Relaxed structures: Fm-3m MgO(100) on F-43m BeS(100)

5 cells of MgO(100) on 4 of BeS(100), with [031] along [01-1]; the film is strained by +4.0% and +4.0% in the plane and −1.9% along its normal. The learned potential PET-MAD placed the film on the substrate, for up to three pairs of terminations. DFT then relaxed up to 6 Å on each side of the interface, with the rest of the substrate held and the rest of the film rigid, and the same atoms of each slab alone.

The interface (32 Be, 45 Mg, 45 O and 32 S atoms), relaxed in r2SCAN+rVV10:
154
Lattice="0 6.8798 0 -6.8798 0 0 0 0 50.4" pbc="T T F"
Be 0 0.002 7.079
Be -3.439 3.442 7.079
S -3.439 1.583 7.245
S -0.003 1.859 7.243
S 0 5.022 7.245
S -3.442 5.299 7.243
Be -5.161 1.719 8.495
Be -1.719 1.717 8.497
Be -5.159 5.156 8.497
Be -1.721 5.159 8.495
S -5.154 3.439 9.721
S -1.726 3.438 9.72
S -5.165 6.878 9.72
S -1.714 6.878 9.721
Be -3.439 0 10.93
Be 0 0 10.938
Be -3.44 3.44 10.938
Be 0 3.44 10.93
S -3.44 1.72 12.134
S 0 1.72 12.134
S -3.44 5.16 12.134
S 0 5.16 12.134
Be -5.16 1.72 13.35
Be -1.72 1.72 13.35
Be -5.16 5.16 13.35
Be -1.72 5.16 13.35
S -5.16 0 14.566
S -1.72 0 14.566
S -5.16 3.44 14.566
S -1.72 3.44 14.566
Be -3.44 0 15.782
Be 0 0 15.782
Be -3.44 3.44 15.782
Be 0 3.44 15.782
S -3.44 1.72 16.998
S 0 1.72 16.998
S -3.44 5.16 16.998
S 0 5.16 16.998
Be -5.16 1.72 18.215
Be -1.72 1.72 18.215
Be -5.16 5.16 18.215
Be -1.72 5.16 18.215
S -5.16 0 19.431
S -1.72 0 19.431
S -5.16 3.44 19.431
S -1.72 3.44 19.431
Be -6.875 0.015 20.635
Be -3.434 0.019 20.645
Be -3.444 3.429 20.638
Be -0.007 3.434 20.641
S -3.448 5.159 21.811
S -0.016 5.172 21.818
S -6.877 1.72 21.88
S -3.427 1.733 21.902
Be -1.743 5.119 23.03
Be -5.17 5.21 22.994
Be -1.695 1.697 23.14
Be -5.16 1.784 23.101
S -5.362 0.027 24.272
S -1.572 3.452 24.319
S -4.999 3.579 24.296
S -1.87 6.747 24.328
Be -6.724 4.19 25.119
Be -3.68 6.328 25.155
O -6.701 4.618 26.644
O -3.767 6.035 26.695
Mg -6.022 0.018 26.779
Mg -4.473 3.8 26.815
Mg -1.784 5.361 26.859
Mg -3.113 1.314 26.988
O -5.232 1.893 26.995
Mg -0.539 2.522 26.969
O -1.112 0.583 27.057
O -2.514 3.261 27.076
O -4.584 4.023 28.936
Mg -3.885 6.032 28.944
O -5.916 6.67 28.925
Mg -1.118 0.51 29.016
O -3.202 1.176 29.013
Mg -5.251 1.905 28.98
O -0.409 2.643 29.007
Mg -2.491 3.319 29.024
Mg -6.604 4.664 28.956
O -1.794 5.352 28.959
O -1.106 0.532 31.041
Mg -3.192 1.212 31.037
O -5.247 1.908 31.032
Mg -0.421 2.607 31.038
O -2.504 3.291 31.042
Mg -4.567 3.986 31.026
O -6.621 4.671 31.037
Mg -1.804 5.353 31.033
O -3.869 6.029 31.032
Mg -5.925 6.713 31.024
Mg -1.118 0.535 33.09
O -3.181 1.223 33.09
Mg -5.245 1.911 33.09
O -0.43 2.599 33.09
Mg -2.494 3.286 33.09
O -4.558 3.974 33.09
Mg -6.621 4.662 33.09
O -1.806 5.35 33.09
Mg -3.869 6.038 33.09
O -5.933 6.726 33.09
O -1.118 0.535 35.143
Mg -3.181 1.223 35.143
O -5.245 1.911 35.143
Mg -0.43 2.599 35.143
O -2.494 3.286 35.143
Mg -4.558 3.974 35.143
O -6.621 4.662 35.143
Mg -1.806 5.35 35.143
O -3.869 6.038 35.143
Mg -5.933 6.726 35.143
Mg -1.118 0.535 37.196
O -3.181 1.223 37.196
Mg -5.245 1.911 37.196
O -0.43 2.599 37.196
Mg -2.494 3.286 37.196
O -4.558 3.974 37.196
Mg -6.621 4.662 37.196
O -1.806 5.35 37.196
Mg -3.869 6.038 37.196
O -5.933 6.726 37.196
O -1.12 0.534 39.239
O -5.247 1.91 39.239
O -2.495 3.285 39.239
O -6.623 4.661 39.239
O -3.871 6.037 39.239
Mg -3.186 1.222 39.253
Mg -0.434 2.598 39.253
Mg -4.562 3.974 39.253
Mg -1.81 5.349 39.253
Mg -5.938 6.725 39.253
Mg -1.119 0.535 41.309
O -3.185 1.221 41.292
Mg -5.246 1.911 41.309
O -0.433 2.597 41.292
Mg -2.494 3.287 41.309
O -4.561 3.973 41.292
Mg -6.622 4.663 41.309
O -1.809 5.349 41.292
Mg -3.87 6.039 41.309
O -5.937 6.725 41.292
O -1.12 0.533 43.379
Mg -3.184 1.221 43.354
O -5.248 1.909 43.379
Mg -0.432 2.597 43.354
O -2.496 3.285 43.379
Mg -4.56 3.973 43.354
O -6.624 4.661 43.379
Mg -1.808 5.349 43.354
O -3.872 6.037 43.379
Mg -5.936 6.725 43.354

The strained slab of Fm-3m MgO(100) alone (45 Mg and 45 O atoms), relaxed in r2SCAN+rVV10:
90
Lattice="0 6.8798 0 -6.8798 0 0 0 0 30.24" pbc="T T F"
O -1.121 0.548 6.873
Mg -3.185 1.236 6.92
O -5.249 1.924 6.873
Mg -0.433 2.612 6.92
O -2.497 3.3 6.873
Mg -4.561 3.988 6.92
O -6.625 4.676 6.873
Mg -1.809 5.363 6.92
O -3.873 6.052 6.873
Mg -5.937 6.739 6.92
Mg -1.121 0.548 8.951
O -3.185 1.236 8.959
Mg -5.249 1.924 8.951
O -0.433 2.612 8.959
Mg -2.497 3.3 8.951
O -4.561 3.988 8.959
Mg -6.625 4.676 8.951
O -1.809 5.364 8.959
Mg -3.873 6.052 8.951
O -5.937 6.74 8.959
O -1.121 0.548 11.01
Mg -3.185 1.236 11.013
O -5.248 1.924 11.01
Mg -0.433 2.612 11.013
O -2.496 3.3 11.01
Mg -4.561 3.988 11.013
O -6.624 4.676 11.01
Mg -1.809 5.364 11.013
O -3.872 6.052 11.01
Mg -5.936 6.74 11.013
Mg -1.12 0.548 13.067
O -3.184 1.236 13.067
Mg -5.248 1.924 13.067
O -0.432 2.612 13.067
Mg -2.496 3.3 13.067
O -4.56 3.988 13.067
Mg -6.624 4.676 13.067
O -1.808 5.364 13.067
Mg -3.872 6.052 13.067
O -5.936 6.74 13.067
O -1.12 0.548 15.12
Mg -3.184 1.236 15.12
O -5.248 1.924 15.12
Mg -0.432 2.612 15.12
O -2.496 3.3 15.12
Mg -4.56 3.988 15.12
O -6.624 4.676 15.12
Mg -1.808 5.364 15.12
O -3.872 6.052 15.12
Mg -5.936 6.74 15.12
Mg -1.12 0.548 17.173
O -3.184 1.236 17.173
Mg -5.248 1.924 17.173
O -0.432 2.612 17.173
Mg -2.496 3.3 17.173
O -4.56 3.988 17.173
Mg -6.624 4.676 17.173
O -1.808 5.364 17.173
Mg -3.872 6.052 17.173
O -5.936 6.74 17.173
O -1.122 0.547 19.216
Mg -3.189 1.236 19.23
O -5.25 1.923 19.216
Mg -0.437 2.611 19.23
O -2.498 3.299 19.216
Mg -4.564 3.987 19.23
O -6.626 4.675 19.216
Mg -1.813 5.363 19.23
O -3.874 6.051 19.216
Mg -5.941 6.739 19.23
Mg -1.121 0.549 21.286
O -3.188 1.235 21.269
Mg -5.249 1.925 21.286
O -0.436 2.611 21.269
Mg -2.497 3.301 21.286
O -4.564 3.987 21.269
Mg -6.625 4.677 21.286
O -1.812 5.363 21.269
Mg -3.873 6.052 21.286
O -5.94 6.739 21.269
Mg -3.186 1.235 23.33
Mg -0.434 2.611 23.33
Mg -4.562 3.987 23.33
Mg -1.81 5.363 23.33
Mg -5.938 6.739 23.33
O -1.123 0.547 23.356
O -5.251 1.923 23.356
O -2.499 3.299 23.356
O -6.627 4.675 23.356
O -3.875 6.051 23.356

The interface (32 Be, 45 Mg, 45 O and 32 S atoms), relaxed in r2SCAN+rVV10:
154
Lattice="0 6.8798 0 -6.8798 0 0 0 0 53.76" pbc="T T F"
S -3.443 1.724 7.454
S -0.003 5.164 7.454
Be -4.734 1.718 8.878
Be -2.154 1.718 8.879
Be -5.594 5.158 8.879
Be -1.294 5.158 8.878
S -5.16 3.438 9.971
S -1.725 3.438 9.972
S -5.164 6.878 9.972
S -1.72 6.878 9.971
Be -0.003 0.022 11.197
Be -0.002 3.415 11.193
Be -3.442 3.462 11.197
Be -3.442 6.855 11.193
S -3.44 1.717 12.39
S 0 1.721 12.413
S -3.44 5.16 12.413
S 0 5.157 12.39
Be -5.16 1.72 13.61
Be -1.72 1.72 13.61
Be -5.16 5.16 13.61
Be -1.72 5.16 13.61
S -5.16 0 14.826
S -1.72 0 14.826
S -5.16 3.44 14.826
S -1.72 3.44 14.826
Be -3.44 0 16.043
Be 0 0 16.043
Be -3.44 3.44 16.043
Be 0 3.44 16.043
S -3.44 1.72 17.259
S 0 1.72 17.259
S -3.44 5.16 17.259
S 0 5.16 17.259
Be -5.16 1.72 18.475
Be -1.72 1.72 18.475
Be -5.16 5.16 18.475
Be -1.72 5.16 18.475
S -5.16 0 19.691
S -1.72 0 19.691
S -5.16 3.44 19.691
S -1.72 3.44 19.691
Be -3.44 0 20.907
Be 0 0 20.907
Be -3.44 3.44 20.907
Be 0 3.44 20.907
S -3.437 1.72 22.111
S 0 1.72 22.126
S -3.437 5.161 22.125
S -0.001 5.16 22.109
Be -5.136 1.72 23.324
Be -1.739 1.721 23.33
Be -5.18 5.162 23.321
Be -1.697 5.162 23.328
S -5.167 0 24.549
S -5.147 3.444 24.544
S -1.727 0.001 24.56
S -1.708 3.442 24.556
Be -0.009 0.422 25.659
Be -6.86 3.04 25.657
Be -3.426 3.857 25.656
Be -3.453 6.453 25.656
S -6.833 1.731 27.058
S -3.467 5.158 27.069
O -1.377 0.331 29.881
Mg -3.437 1.029 29.941
O -5.486 1.713 29.901
Mg -0.691 2.396 29.894
O -2.754 3.086 29.868
Mg -4.814 3.778 29.919
O -6.871 4.47 29.851
Mg -2.06 5.159 29.898
O -4.134 5.857 29.909
Mg -6.184 6.535 29.931
O -0.685 2.406 31.95
Mg -2.745 3.094 31.947
Mg 0.001 4.465 31.944
Mg -1.372 0.337 31.951
O -3.432 1.03 31.97
Mg -5.502 1.719 31.957
O -4.814 3.781 31.96
O -2.058 5.15 31.953
Mg -4.123 5.841 31.96
O -6.193 6.529 31.965
O -1.372 0.339 34.011
Mg -3.434 1.029 34.014
O -5.502 1.716 34.012
Mg -0.685 2.405 34.009
O -2.747 3.093 34.011
Mg -4.813 3.78 34.012
O -6.877 4.466 34.01
Mg -2.058 5.154 34.01
O -4.123 5.843 34.013
Mg -6.19 6.53 34.012
Mg -1.372 0.34 36.067
O -3.436 1.027 36.067
Mg -5.5 1.715 36.067
O -0.684 2.404 36.067
Mg -2.748 3.091 36.067
O -4.812 3.779 36.067
Mg -6.876 4.467 36.067
O -2.06 5.155 36.067
Mg -4.124 5.843 36.067
O -6.188 6.531 36.067
O -1.372 0.34 38.12
Mg -3.436 1.027 38.12
O -5.5 1.715 38.12
Mg -0.684 2.404 38.12
O -2.748 3.091 38.12
Mg -4.812 3.779 38.12
O -6.876 4.467 38.12
Mg -2.06 5.155 38.12
O -4.124 5.843 38.12
Mg -6.188 6.531 38.12
Mg -1.372 0.34 40.173
O -3.436 1.027 40.173
Mg -5.5 1.715 40.173
O -0.684 2.404 40.173
Mg -2.748 3.091 40.173
O -4.812 3.779 40.173
Mg -6.876 4.467 40.173
O -2.06 5.155 40.173
Mg -4.124 5.843 40.173
O -6.188 6.531 40.173
O -1.374 0.339 42.216
Mg -3.441 1.027 42.23
O -5.502 1.714 42.216
Mg -0.689 2.402 42.23
O -2.75 3.09 42.216
Mg -4.817 3.779 42.23
O -6.878 4.466 42.216
Mg -2.065 5.154 42.23
O -4.126 5.842 42.216
Mg -6.193 6.53 42.23
Mg -1.373 0.34 44.286
O -3.44 1.026 44.269
Mg -5.501 1.716 44.286
O -0.688 2.402 44.269
Mg -2.749 3.092 44.286
O -4.816 3.778 44.269
Mg -6.877 4.468 44.286
O -2.064 5.154 44.269
Mg -4.125 5.844 44.286
O -6.192 6.53 44.269
Mg -3.438 1.026 46.331
Mg -0.686 2.402 46.331
Mg -4.814 3.778 46.331
Mg -2.062 5.154 46.331
Mg -6.19 6.53 46.331
O -1.375 0.338 46.356
O -5.503 1.714 46.356
O -2.751 3.09 46.356
O -6.879 4.466 46.356
O -4.127 5.842 46.356
